Relaxed structures from a DFT study of these cases:
- a 2-atom Pt cluster on Cu(100)
- a single Pt adatom on Cu(100)
- a 3-atom Pt cluster on Cu(100)
- a 4-atom Pt cluster on Cu(100)
- a 5-atom Pt cluster on Cu(100)
- a 6-atom Pt cluster on Cu(100)

They can include metastable forms and reference structures, such as a clean host or a free molecule. Learned potentials proposed many of the starting structures, and made any amorphous part.

A slab (Cu80Pt3, net moment 0.8 μB), relaxed in r2SCAN+rVV10 with the first 32 atoms held:
83
Lattice="10.0709 0 0 0 10.0709 0 0 0 25.6" pbc="T T F"
Cu 0 0 2
Cu 2.518 0 2
Cu 5.035 0 2
Cu 7.553 0 2
Cu 0 2.518 2
Cu 2.518 2.518 2
Cu 5.035 2.518 2
Cu 7.553 2.518 2
Cu 0 5.035 2
Cu 2.518 5.035 2
Cu 5.035 5.035 2
Cu 7.553 5.035 2
Cu 0 7.553 2
Cu 2.518 7.553 2
Cu 5.035 7.553 2
Cu 7.553 7.553 2
Cu 1.259 1.259 3.78
Cu 3.777 1.259 3.78
Cu 6.294 1.259 3.78
Cu 8.812 1.259 3.78
Cu 1.259 3.777 3.78
Cu 3.777 3.777 3.78
Cu 6.294 3.777 3.78
Cu 8.812 3.777 3.78
Cu 1.259 6.294 3.78
Cu 3.777 6.294 3.78
Cu 6.294 6.294 3.78
Cu 8.812 6.294 3.78
Cu 1.259 8.812 3.78
Cu 3.777 8.812 3.78
Cu 6.294 8.812 3.78
Cu 8.812 8.812 3.78
Cu 0 0.004 5.554
Cu 0 2.514 5.554
Cu 2.517 2.522 5.559
Cu 5.035 2.521 5.558
Cu 7.554 2.522 5.559
Cu 0 5.04 5.567
Cu 2.522 5.041 5.572
Cu 5.035 5.046 5.583
Cu 7.549 5.041 5.572
Cu 0 7.549 5.567
Cu 2.522 7.548 5.571
Cu 5.035 7.543 5.583
Cu 7.549 7.548 5.571
Cu 2.517 10.067 5.559
Cu 5.035 10.068 5.558
Cu 7.554 10.067 5.559
Cu 1.253 1.259 7.344
Cu 3.768 1.259 7.329
Cu 6.303 1.259 7.329
Cu 8.818 1.259 7.344
Cu 1.256 3.774 7.341
Cu 8.815 3.774 7.341
Cu 1.256 8.815 7.341
Cu 8.815 8.815 7.341
Cu 3.773 3.781 7.352
Cu 6.298 3.781 7.352
Cu 1.265 6.294 7.365
Cu 3.773 6.294 7.404
Cu 6.298 6.294 7.404
Cu 8.806 6.294 7.365
Cu 3.773 8.808 7.352
Cu 6.298 8.808 7.352
Cu 2.517 0.016 9.072
Cu 5.035 0.045 9.061
Cu 7.554 0.016 9.072
Cu 0 2.521 9.074
Cu 2.517 2.502 9.072
Cu 5.036 2.473 9.061
Cu 7.555 2.501 9.072
Cu 5.035 4.913 9.125
Cu 0 5.027 9.089
Cu 2.447 4.98 9.132
Cu 7.624 4.979 9.132
Cu 0 7.562 9.089
Cu 2.447 7.609 9.132
Cu 7.624 7.609 9.132
Cu 5.035 7.675 9.125
Cu 0 10.067 9.074
Pt 3.719 6.295 10.755
Pt 6.352 6.295 10.755
Pt 5.036 6.296 12.856

A slab (Cu80Pt3), relaxed in RPBE with the first 32 atoms held:
83
Lattice="10.3891 0 0 0 10.3891 0 0 0 26.409" pbc="T T F"
Cu 0 0 2.063
Cu 2.598 0 2.063
Cu 5.194 0 2.063
Cu 7.792 0 2.063
Cu 0 2.598 2.063
Cu 2.598 2.598 2.063
Cu 5.194 2.598 2.063
Cu 7.792 2.598 2.063
Cu 0 5.194 2.063
Cu 2.598 5.194 2.063
Cu 5.194 5.194 2.063
Cu 7.792 5.194 2.063
Cu 0 7.792 2.063
Cu 2.598 7.792 2.063
Cu 5.194 7.792 2.063
Cu 7.792 7.792 2.063
Cu 1.299 1.299 3.9
Cu 3.896 1.299 3.9
Cu 6.493 1.299 3.9
Cu 9.091 1.299 3.9
Cu 1.299 3.896 3.9
Cu 3.896 3.896 3.9
Cu 6.493 3.896 3.9
Cu 9.091 3.896 3.9
Cu 1.299 6.493 3.9
Cu 3.896 6.493 3.9
Cu 6.493 6.493 3.9
Cu 9.091 6.493 3.9
Cu 1.299 9.091 3.9
Cu 3.896 9.091 3.9
Cu 6.493 9.091 3.9
Cu 9.091 9.091 3.9
Cu 2.603 0.001 5.726
Cu 5.199 0.001 5.745
Cu 7.788 0.001 5.744
Cu 10.384 0.001 5.726
Cu 2.605 2.603 5.733
Cu 5.2 2.602 5.745
Cu 7.786 2.602 5.744
Cu 10.382 2.603 5.733
Cu 2.605 5.189 5.734
Cu 5.2 5.19 5.745
Cu 7.786 5.19 5.745
Cu 10.382 5.189 5.734
Cu 2.603 7.791 5.726
Cu 5.199 7.791 5.745
Cu 7.788 7.791 5.744
Cu 10.384 7.791 5.726
Cu 1.299 1.31 7.548
Cu 1.299 6.482 7.548
Cu 1.299 9.091 7.531
Cu 3.905 1.302 7.573
Cu 6.493 1.295 7.586
Cu 9.082 1.302 7.573
Cu 1.299 3.896 7.564
Cu 3.919 3.896 7.6
Cu 6.493 3.896 7.618
Cu 9.067 3.896 7.6
Cu 3.905 6.49 7.573
Cu 6.493 6.497 7.586
Cu 9.082 6.49 7.573
Cu 3.914 9.091 7.581
Cu 6.493 9.091 7.601
Cu 9.073 9.091 7.581
Cu 0.013 2.598 9.34
Cu 2.584 2.598 9.34
Cu 0.013 5.194 9.34
Cu 2.584 5.194 9.34
Cu 0.042 7.796 9.319
Cu 2.555 7.796 9.319
Cu 0.042 10.386 9.319
Cu 2.555 10.386 9.319
Cu 5.076 0.024 9.423
Cu 7.91 0.024 9.423
Cu 5.158 2.618 9.438
Cu 7.829 2.618 9.438
Cu 5.158 5.174 9.438
Cu 7.829 5.174 9.438
Cu 5.076 7.768 9.423
Cu 7.91 7.768 9.423
Pt 6.494 1.309 11.147
Pt 6.493 6.482 11.147
Pt 6.493 9.09 11.075

A slab (Cu80Pt3), relaxed in PBEsol with the first 32 atoms held:
83
Lattice="10.08 0 0 0 10.08 0 0 0 25.623" pbc="T T F"
Cu 0 0 2.002
Cu 2.52 0 2.002
Cu 5.04 0 2.002
Cu 7.56 0 2.002
Cu 0 2.52 2.002
Cu 2.52 2.52 2.002
Cu 5.04 2.52 2.002
Cu 7.56 2.52 2.002
Cu 0 5.04 2.002
Cu 2.52 5.04 2.002
Cu 5.04 5.04 2.002
Cu 7.56 5.04 2.002
Cu 0 7.56 2.002
Cu 2.52 7.56 2.002
Cu 5.04 7.56 2.002
Cu 7.56 7.56 2.002
Cu 1.26 1.26 3.783
Cu 3.78 1.26 3.783
Cu 6.3 1.26 3.783
Cu 8.82 1.26 3.783
Cu 1.26 3.78 3.783
Cu 3.78 3.78 3.783
Cu 6.3 3.78 3.783
Cu 8.82 3.78 3.783
Cu 1.26 6.3 3.783
Cu 3.78 6.3 3.783
Cu 6.3 6.3 3.783
Cu 8.82 6.3 3.783
Cu 1.26 8.82 3.783
Cu 3.78 8.82 3.783
Cu 6.3 8.82 3.783
Cu 8.82 8.82 3.783
Cu 2.525 0 5.558
Cu 5.045 0 5.576
Cu 7.555 0 5.576
Cu 10.075 0 5.558
Cu 2.526 2.525 5.563
Cu 5.046 2.523 5.574
Cu 7.554 2.523 5.574
Cu 10.074 2.525 5.563
Cu 2.526 5.036 5.563
Cu 5.046 5.037 5.574
Cu 7.554 5.037 5.574
Cu 10.074 5.036 5.563
Cu 2.525 7.56 5.558
Cu 5.045 7.56 5.576
Cu 7.555 7.56 5.576
Cu 10.075 7.56 5.558
Cu 1.26 1.27 7.33
Cu 3.784 1.264 7.349
Cu 8.816 1.264 7.349
Cu 1.26 3.78 7.344
Cu 1.26 6.29 7.331
Cu 3.784 6.297 7.349
Cu 8.816 6.297 7.349
Cu 1.26 8.82 7.316
Cu 6.3 1.257 7.367
Cu 3.795 3.78 7.368
Cu 6.3 3.78 7.388
Cu 8.805 3.78 7.368
Cu 6.3 6.303 7.367
Cu 3.793 8.82 7.359
Cu 6.3 8.82 7.385
Cu 8.807 8.82 7.358
Cu 4.926 0.025 9.142
Cu 7.674 0.025 9.142
Cu 0.013 2.52 9.073
Cu 2.507 2.52 9.073
Cu 0.013 5.04 9.073
Cu 2.507 5.04 9.073
Cu 4.926 7.535 9.142
Cu 7.674 7.535 9.142
Cu 0.04 7.563 9.057
Cu 2.48 7.563 9.057
Cu 0.04 10.077 9.057
Cu 2.48 10.077 9.057
Cu 4.998 2.547 9.152
Cu 7.602 2.547 9.152
Cu 4.998 5.013 9.152
Cu 7.603 5.013 9.152
Pt 6.3 1.293 10.829
Pt 6.3 6.267 10.829
Pt 6.3 8.82 10.773

A slab (Cu80Pt3, net moment 0.6 μB), relaxed in RPBE with the first 32 atoms held:
83
Lattice="10.3891 0 0 0 10.3891 0 0 0 26.409" pbc="T T F"
Cu 0 0 2.063
Cu 2.598 0 2.063
Cu 5.194 0 2.063
Cu 7.792 0 2.063
Cu 0 2.598 2.063
Cu 2.598 2.598 2.063
Cu 5.194 2.598 2.063
Cu 7.792 2.598 2.063
Cu 0 5.194 2.063
Cu 2.598 5.194 2.063
Cu 5.194 5.194 2.063
Cu 7.792 5.194 2.063
Cu 0 7.792 2.063
Cu 2.598 7.792 2.063
Cu 5.194 7.792 2.063
Cu 7.792 7.792 2.063
Cu 1.299 1.299 3.9
Cu 3.896 1.299 3.9
Cu 6.493 1.299 3.9
Cu 9.091 1.299 3.9
Cu 1.299 3.896 3.9
Cu 3.896 3.896 3.9
Cu 6.493 3.896 3.9
Cu 9.091 3.896 3.9
Cu 1.299 6.493 3.9
Cu 3.896 6.493 3.9
Cu 6.493 6.493 3.9
Cu 9.091 6.493 3.9
Cu 1.299 9.091 3.9
Cu 3.896 9.091 3.9
Cu 6.493 9.091 3.9
Cu 9.091 9.091 3.9
Cu 0 0.003 5.727
Cu 0 2.594 5.727
Cu 2.596 2.603 5.731
Cu 5.195 2.601 5.73
Cu 7.793 2.603 5.731
Cu 0 5.199 5.74
Cu 2.601 5.2 5.744
Cu 7.788 5.2 5.744
Cu 0 7.787 5.739
Cu 2.601 7.786 5.744
Cu 7.788 7.786 5.744
Cu 2.596 10.384 5.731
Cu 5.195 10.386 5.729
Cu 7.793 10.384 5.731
Cu 5.195 5.205 5.756
Cu 5.195 7.782 5.756
Cu 1.292 1.299 7.568
Cu 3.887 1.299 7.553
Cu 6.502 1.299 7.553
Cu 9.098 1.299 7.568
Cu 1.299 3.896 7.569
Cu 3.894 3.904 7.58
Cu 6.496 3.904 7.58
Cu 9.091 3.896 7.569
Cu 1.306 6.493 7.592
Cu 3.893 6.493 7.629
Cu 6.497 6.493 7.629
Cu 9.083 6.493 7.593
Cu 1.299 9.09 7.569
Cu 3.894 9.083 7.58
Cu 6.496 9.083 7.58
Cu 9.091 9.09 7.569
Cu 2.596 0.016 9.341
Cu 5.195 0.046 9.327
Cu 7.793 0.016 9.341
Cu 0 2.601 9.344
Cu 2.596 2.582 9.341
Cu 5.195 2.552 9.327
Cu 7.793 2.582 9.341
Cu 0 10.386 9.344
Cu 2.532 5.146 9.418
Cu 5.194 5.074 9.406
Cu 7.858 5.145 9.418
Cu 0 5.185 9.358
Cu 0 7.802 9.358
Cu 2.532 7.841 9.418
Cu 7.858 7.841 9.418
Cu 5.195 7.912 9.406
Pt 3.852 6.494 11.058
Pt 6.537 6.493 11.058
Pt 5.195 6.497 13.197

A slab (Cu80Pt3), relaxed in PBEsol with the first 32 atoms held:
83
Lattice="10.08 0 0 0 10.08 0 0 0 25.623" pbc="T T F"
Cu 0 0 2.002
Cu 2.52 0 2.002
Cu 5.04 0 2.002
Cu 7.56 0 2.002
Cu 0 2.52 2.002
Cu 2.52 2.52 2.002
Cu 5.04 2.52 2.002
Cu 7.56 2.52 2.002
Cu 0 5.04 2.002
Cu 2.52 5.04 2.002
Cu 5.04 5.04 2.002
Cu 7.56 5.04 2.002
Cu 0 7.56 2.002
Cu 2.52 7.56 2.002
Cu 5.04 7.56 2.002
Cu 7.56 7.56 2.002
Cu 1.26 1.26 3.783
Cu 3.78 1.26 3.783
Cu 6.3 1.26 3.783
Cu 8.82 1.26 3.783
Cu 1.26 3.78 3.783
Cu 3.78 3.78 3.783
Cu 6.3 3.78 3.783
Cu 8.82 3.78 3.783
Cu 1.26 6.3 3.783
Cu 3.78 6.3 3.783
Cu 6.3 6.3 3.783
Cu 8.82 6.3 3.783
Cu 1.26 8.82 3.783
Cu 3.78 8.82 3.783
Cu 6.3 8.82 3.783
Cu 8.82 8.82 3.783
Cu 0 0.004 5.556
Cu 0 2.517 5.556
Cu 2.519 2.525 5.561
Cu 5.04 2.524 5.56
Cu 7.561 2.525 5.561
Cu 0 5.045 5.569
Cu 2.524 5.046 5.574
Cu 7.556 5.046 5.574
Cu 5.04 5.051 5.586
Cu 5.04 7.549 5.586
Cu 0 7.555 5.569
Cu 2.524 7.554 5.574
Cu 7.556 7.554 5.574
Cu 2.519 10.076 5.561
Cu 5.04 10.077 5.56
Cu 7.561 10.076 5.561
Cu 1.254 1.26 7.344
Cu 3.772 1.26 7.33
Cu 6.308 1.26 7.33
Cu 8.826 1.26 7.344
Cu 1.258 3.778 7.342
Cu 8.822 3.778 7.342
Cu 1.258 8.822 7.342
Cu 8.822 8.822 7.342
Cu 3.776 3.785 7.354
Cu 6.304 3.785 7.354
Cu 1.266 6.3 7.367
Cu 3.776 6.3 7.407
Cu 6.304 6.3 7.407
Cu 8.814 6.3 7.367
Cu 3.776 8.815 7.354
Cu 6.304 8.815 7.354
Cu 2.519 0.016 9.069
Cu 5.04 0.045 9.057
Cu 7.561 0.016 9.069
Cu 0 2.523 9.071
Cu 2.519 2.504 9.069
Cu 5.04 2.476 9.057
Cu 7.561 2.504 9.069
Cu 5.04 4.918 9.124
Cu 0 5.032 9.087
Cu 2.45 4.986 9.136
Cu 7.63 4.986 9.136
Cu 0 7.569 9.087
Cu 2.45 7.614 9.136
Cu 7.63 7.614 9.136
Cu 5.04 7.682 9.124
Cu 0 10.077 9.071
Pt 3.726 6.3 10.741
Pt 6.354 6.3 10.741
Pt 5.04 6.302 12.841

A slab (Cu80Pt4), relaxed in r2SCAN+rVV10 with the first 32 atoms held:
84
Lattice="10.0709 0 0 0 10.0709 0 0 0 25.6" pbc="T T F"
Cu 0 0 2
Cu 2.518 0 2
Cu 5.035 0 2
Cu 7.553 0 2
Cu 0 2.518 2
Cu 2.518 2.518 2
Cu 5.035 2.518 2
Cu 7.553 2.518 2
Cu 0 5.035 2
Cu 2.518 5.035 2
Cu 5.035 5.035 2
Cu 7.553 5.035 2
Cu 0 7.553 2
Cu 2.518 7.553 2
Cu 5.035 7.553 2
Cu 7.553 7.553 2
Cu 1.259 1.259 3.78
Cu 3.777 1.259 3.78
Cu 6.294 1.259 3.78
Cu 8.812 1.259 3.78
Cu 1.259 3.777 3.78
Cu 3.777 3.777 3.78
Cu 6.294 3.777 3.78
Cu 8.812 3.777 3.78
Cu 1.259 6.294 3.78
Cu 3.777 6.294 3.78
Cu 6.294 6.294 3.78
Cu 8.812 6.294 3.78
Cu 1.259 8.812 3.78
Cu 3.777 8.812 3.78
Cu 6.294 8.812 3.78
Cu 8.812 8.812 3.78
Cu 0 0.003 5.567
Cu 2.519 0 5.569
Cu 7.56 0.003 5.569
Cu 2.516 2.515 5.575
Cu 5.037 2.512 5.565
Cu 7.555 2.513 5.566
Cu 10.068 2.516 5.572
Cu 2.514 5.034 5.562
Cu 5.034 5.035 5.552
Cu 7.555 5.034 5.558
Cu 10.067 5.035 5.568
Cu 0 7.56 5.565
Cu 2.515 7.557 5.562
Cu 5.034 7.554 5.556
Cu 7.558 7.558 5.56
Cu 5.035 10.07 5.571
Cu 3.781 3.772 7.342
Cu 6.292 3.769 7.335
Cu 3.765 6.288 7.327
Cu 6.299 6.295 7.325
Cu 8.815 6.298 7.345
Cu 6.3 8.813 7.347
Cu 6.293 1.249 7.352
Cu 1.26 1.258 7.353
Cu 3.783 1.252 7.367
Cu 8.814 1.261 7.376
Cu 1.25 3.784 7.351
Cu 8.807 3.774 7.358
Cu 1.247 6.29 7.351
Cu 1.26 8.82 7.355
Cu 3.784 8.816 7.356
Cu 8.816 8.828 7.363
Cu 9.99 2.523 9.138
Cu 2.549 2.57 9.077
Cu 5.071 2.607 9.136
Cu 7.553 2.558 9.129
Cu 7.525 5.05 9.07
Cu 2.557 5.096 9.122
Cu 5.04 5.062 9.058
Cu 10.008 5.101 9.13
Cu 2.52 7.528 9.077
Cu 5.033 7.504 9.062
Cu 7.554 7.538 9.073
Cu 0 7.569 9.09
Cu 2.506 9.965 9.145
Cu 5.07 9.953 9.146
Cu 7.593 10.027 9.144
Cu 10.058 10.042 9.16
Pt 3.806 1.239 10.802
Pt 6.364 1.252 10.843
Pt 1.235 3.86 10.786
Pt 1.244 1.25 10.888

A slab (Cu80Pt4), relaxed in r2SCAN+rVV10 with the first 32 atoms held:
84
Lattice="10.0709 0 0 0 10.0709 0 0 0 25.6" pbc="T T F"
Cu 0 0 2
Cu 2.518 0 2
Cu 5.035 0 2
Cu 7.553 0 2
Cu 0 2.518 2
Cu 2.518 2.518 2
Cu 5.035 2.518 2
Cu 7.553 2.518 2
Cu 0 5.035 2
Cu 2.518 5.035 2
Cu 5.035 5.035 2
Cu 7.553 5.035 2
Cu 0 7.553 2
Cu 2.518 7.553 2
Cu 5.035 7.553 2
Cu 7.553 7.553 2
Cu 1.259 1.259 3.78
Cu 3.777 1.259 3.78
Cu 6.294 1.259 3.78
Cu 8.812 1.259 3.78
Cu 1.259 3.777 3.78
Cu 3.777 3.777 3.78
Cu 6.294 3.777 3.78
Cu 8.812 3.777 3.78
Cu 1.259 6.294 3.78
Cu 3.777 6.294 3.78
Cu 6.294 6.294 3.78
Cu 8.812 6.294 3.78
Cu 1.259 8.812 3.78
Cu 3.777 8.812 3.78
Cu 6.294 8.812 3.78
Cu 8.812 8.812 3.78
Cu 10.067 2.514 5.542
Cu 10.068 0.002 5.558
Cu 2.52 2.524 5.561
Cu 5.034 2.52 5.561
Cu 7.555 2.515 5.558
Cu 0.006 5.038 5.561
Cu 2.526 5.043 5.571
Cu 5.036 5.041 5.579
Cu 7.552 5.034 5.567
Cu 5.03 7.548 5.588
Cu 7.551 7.546 5.565
Cu 0.002 7.552 5.56
Cu 2.524 7.554 5.579
Cu 2.517 10.07 5.567
Cu 5.028 10.069 5.565
Cu 7.55 10.068 5.554
Cu 1.245 1.272 7.329
Cu 3.764 1.259 7.347
Cu 6.291 1.253 7.334
Cu 8.811 1.258 7.342
Cu 1.259 3.777 7.332
Cu 6.306 3.772 7.348
Cu 8.825 3.763 7.33
Cu 8.812 6.282 7.347
Cu 1.254 8.824 7.348
Cu 6.296 8.813 7.339
Cu 8.806 8.808 7.334
Cu 3.782 3.787 7.355
Cu 1.269 6.3 7.355
Cu 3.781 6.299 7.402
Cu 6.304 6.283 7.381
Cu 3.765 8.821 7.381
Cu 7.555 0.002 9.071
Cu 2.434 0.091 9.123
Cu 5.067 0.081 9.118
Cu 0.001 2.519 9.069
Cu 2.514 2.534 9.079
Cu 5.036 2.49 9.078
Cu 7.552 2.487 9.076
Cu 5.065 4.906 9.141
Cu 0.016 5.031 9.079
Cu 2.467 4.985 9.128
Cu 7.644 4.952 9.123
Cu 2.388 7.582 9.141
Cu 5.106 7.624 9.091
Cu 7.634 7.585 9.118
Cu 10.043 7.553 9.078
Cu 10.04 10.07 9.076
Pt 3.746 6.264 10.766
Pt 6.413 6.268 10.763
Pt 3.75 8.931 10.762
Pt 5.108 7.626 12.493

A slab (Cu80Pt4), relaxed in RPBE with the first 32 atoms held:
84
Lattice="10.3891 0 0 0 10.3891 0 0 0 26.409" pbc="T T F"
Cu 0 0 2.063
Cu 2.598 0 2.063
Cu 5.194 0 2.063
Cu 7.792 0 2.063
Cu 0 2.598 2.063
Cu 2.598 2.598 2.063
Cu 5.194 2.598 2.063
Cu 7.792 2.598 2.063
Cu 0 5.194 2.063
Cu 2.598 5.194 2.063
Cu 5.194 5.194 2.063
Cu 7.792 5.194 2.063
Cu 0 7.792 2.063
Cu 2.598 7.792 2.063
Cu 5.194 7.792 2.063
Cu 7.792 7.792 2.063
Cu 1.299 1.299 3.9
Cu 3.896 1.299 3.9
Cu 6.493 1.299 3.9
Cu 9.091 1.299 3.9
Cu 1.299 3.896 3.9
Cu 3.896 3.896 3.9
Cu 6.493 3.896 3.9
Cu 9.091 3.896 3.9
Cu 1.299 6.493 3.9
Cu 3.896 6.493 3.9
Cu 6.493 6.493 3.9
Cu 9.091 6.493 3.9
Cu 1.299 9.091 3.9
Cu 3.896 9.091 3.9
Cu 6.493 9.091 3.9
Cu 9.091 9.091 3.9
Cu -0.001 0.004 5.741
Cu 2.597 -0.001 5.74
Cu 7.801 0.003 5.742
Cu 2.595 2.595 5.746
Cu 5.197 2.592 5.736
Cu 7.795 2.592 5.739
Cu 10.385 2.595 5.745
Cu 2.593 5.193 5.733
Cu 5.193 5.193 5.723
Cu 7.795 5.191 5.73
Cu 10.384 5.193 5.741
Cu -0.001 7.801 5.739
Cu 2.594 7.796 5.733
Cu 5.193 7.792 5.727
Cu 7.799 7.798 5.733
Cu 5.195 10.388 5.742
Cu 3.88 6.482 7.549
Cu 6.5 6.494 7.543
Cu 1.301 1.301 7.578
Cu 3.9 1.294 7.588
Cu 6.492 1.287 7.574
Cu 9.096 1.303 7.612
Cu 1.291 3.901 7.574
Cu 3.9 3.888 7.567
Cu 6.491 3.883 7.561
Cu 9.086 3.886 7.591
Cu 1.285 6.487 7.574
Cu 9.097 6.494 7.571
Cu 1.301 9.105 7.582
Cu 3.903 9.1 7.58
Cu 6.5 9.095 7.572
Cu 9.095 9.116 7.597
Cu 5.199 5.221 9.316
Cu 7.762 5.208 9.332
Cu 5.192 7.738 9.319
Cu 2.6 7.766 9.334
Cu 7.793 7.776 9.337
Cu 7.784 2.628 9.415
Cu 10.309 2.601 9.427
Cu 2.637 2.658 9.36
Cu 5.229 2.686 9.416
Cu 2.629 5.255 9.404
Cu 10.328 5.258 9.412
Cu 10.388 7.81 9.353
Cu 2.588 10.282 9.426
Cu 5.229 10.265 9.424
Cu 7.827 10.35 9.432
Cu 0 10.372 9.454
Pt 3.929 1.269 11.103
Pt 1.269 3.971 11.091
Pt 1.325 1.313 11.204
Pt 6.531 1.285 11.152

A slab (Cu80Pt4), relaxed in PBEsol with the first 32 atoms held:
84
Lattice="10.08 0 0 0 10.08 0 0 0 25.623" pbc="T T F"
Cu 0 0 2.002
Cu 2.52 0 2.002
Cu 5.04 0 2.002
Cu 7.56 0 2.002
Cu 0 2.52 2.002
Cu 2.52 2.52 2.002
Cu 5.04 2.52 2.002
Cu 7.56 2.52 2.002
Cu 0 5.04 2.002
Cu 2.52 5.04 2.002
Cu 5.04 5.04 2.002
Cu 7.56 5.04 2.002
Cu 0 7.56 2.002
Cu 2.52 7.56 2.002
Cu 5.04 7.56 2.002
Cu 7.56 7.56 2.002
Cu 1.26 1.26 3.783
Cu 3.78 1.26 3.783
Cu 6.3 1.26 3.783
Cu 8.82 1.26 3.783
Cu 1.26 3.78 3.783
Cu 3.78 3.78 3.783
Cu 6.3 3.78 3.783
Cu 8.82 3.78 3.783
Cu 1.26 6.3 3.783
Cu 3.78 6.3 3.783
Cu 6.3 6.3 3.783
Cu 8.82 6.3 3.783
Cu 1.26 8.82 3.783
Cu 3.78 8.82 3.783
Cu 6.3 8.82 3.783
Cu 8.82 8.82 3.783
Cu 0 0.004 5.571
Cu 2.52 0 5.572
Cu 5.04 -0.001 5.573
Cu 7.567 0.003 5.572
Cu 2.518 2.517 5.578
Cu 5.042 2.514 5.567
Cu 7.562 2.514 5.569
Cu 10.077 2.518 5.575
Cu 2.516 5.038 5.564
Cu 5.039 5.039 5.554
Cu 7.563 5.038 5.56
Cu 10.076 5.039 5.57
Cu 0 7.567 5.567
Cu 2.517 7.564 5.564
Cu 5.039 7.561 5.558
Cu 7.565 7.565 5.562
Cu 3.784 3.776 7.342
Cu 6.299 3.772 7.336
Cu 3.768 6.294 7.327
Cu 6.306 6.301 7.325
Cu 8.824 6.304 7.347
Cu 6.306 8.822 7.349
Cu 1.261 1.259 7.358
Cu 3.786 1.253 7.369
Cu 6.299 1.25 7.356
Cu 8.822 1.262 7.38
Cu 1.251 3.787 7.354
Cu 8.816 3.777 7.361
Cu 1.248 6.295 7.353
Cu 1.261 8.829 7.357
Cu 3.786 8.824 7.356
Cu 8.824 8.836 7.365
Cu 9.999 2.525 9.141
Cu 2.554 2.574 9.075
Cu 5.074 2.611 9.134
Cu 7.558 2.559 9.132
Cu 2.559 5.1 9.122
Cu 5.046 5.067 9.054
Cu 7.533 5.054 9.067
Cu 10.019 5.104 9.132
Cu 2.522 7.534 9.073
Cu 5.038 7.511 9.057
Cu 7.561 7.545 9.07
Cu 0 7.575 9.087
Cu 2.51 9.974 9.146
Cu 5.071 9.962 9.145
Cu 7.598 10.037 9.147
Cu 10.068 10.052 9.165
Pt 3.808 1.242 10.798
Pt 6.354 1.252 10.832
Pt 1.242 3.855 10.779
Pt 1.258 1.259 10.879

A slab (Cu80Pt4), relaxed in RPBE with the first 32 atoms held:
84
Lattice="10.3891 0 0 0 10.3891 0 0 0 26.409" pbc="T T F"
Cu 0 0 2.063
Cu 2.598 0 2.063
Cu 5.194 0 2.063
Cu 7.792 0 2.063
Cu 0 2.598 2.063
Cu 2.598 2.598 2.063
Cu 5.194 2.598 2.063
Cu 7.792 2.598 2.063
Cu 0 5.194 2.063
Cu 2.598 5.194 2.063
Cu 5.194 5.194 2.063
Cu 7.792 5.194 2.063
Cu 0 7.792 2.063
Cu 2.598 7.792 2.063
Cu 5.194 7.792 2.063
Cu 7.792 7.792 2.063
Cu 1.299 1.299 3.9
Cu 3.896 1.299 3.9
Cu 6.493 1.299 3.9
Cu 9.091 1.299 3.9
Cu 1.299 3.896 3.9
Cu 3.896 3.896 3.9
Cu 6.493 3.896 3.9
Cu 9.091 3.896 3.9
Cu 1.299 6.493 3.9
Cu 3.896 6.493 3.9
Cu 6.493 6.493 3.9
Cu 9.091 6.493 3.9
Cu 1.299 9.091 3.9
Cu 3.896 9.091 3.9
Cu 6.493 9.091 3.9
Cu 9.091 9.091 3.9
Cu 10.388 0.002 5.73
Cu 2.6 2.604 5.733
Cu 5.193 2.599 5.732
Cu 7.793 2.596 5.73
Cu 10.386 2.594 5.715
Cu 0.007 5.197 5.733
Cu 2.605 5.202 5.743
Cu 7.79 5.194 5.739
Cu 0.002 7.791 5.732
Cu 7.79 7.785 5.735
Cu 2.597 10.387 5.739
Cu 5.187 10.388 5.736
Cu 7.789 10.387 5.724
Cu 5.195 5.2 5.751
Cu 2.603 7.792 5.75
Cu 5.189 7.787 5.759
Cu 1.29 1.305 7.557
Cu 3.883 1.295 7.57
Cu 6.487 1.29 7.558
Cu 9.091 1.299 7.561
Cu 1.301 3.899 7.557
Cu 3.903 3.91 7.581
Cu 6.503 3.897 7.574
Cu 9.097 3.887 7.557
Cu 1.313 6.501 7.581
Cu 3.902 6.499 7.625
Cu 6.498 6.485 7.603
Cu 9.086 6.48 7.57
Cu 1.3 9.1 7.574
Cu 3.888 9.096 7.603
Cu 6.492 9.09 7.563
Cu 9.082 9.084 7.558
Cu 7.795 0.003 9.329
Cu 10.359 -0.001 9.338
Cu 0.001 2.598 9.333
Cu 2.592 2.611 9.34
Cu 5.196 2.569 9.336
Cu 7.791 2.567 9.338
Cu 0.014 5.189 9.34
Cu 10.361 7.794 9.335
Cu 2.526 0.079 9.415
Cu 5.218 0.078 9.397
Cu 2.551 5.148 9.408
Cu 5.224 5.066 9.428
Cu 7.871 5.123 9.415
Cu 2.469 7.821 9.428
Cu 7.869 7.816 9.398
Cu 5.271 7.868 9.372
Pt 3.872 6.468 11.064
Pt 6.587 6.487 11.077
Pt 3.891 9.184 11.077
Pt 5.226 7.824 12.862
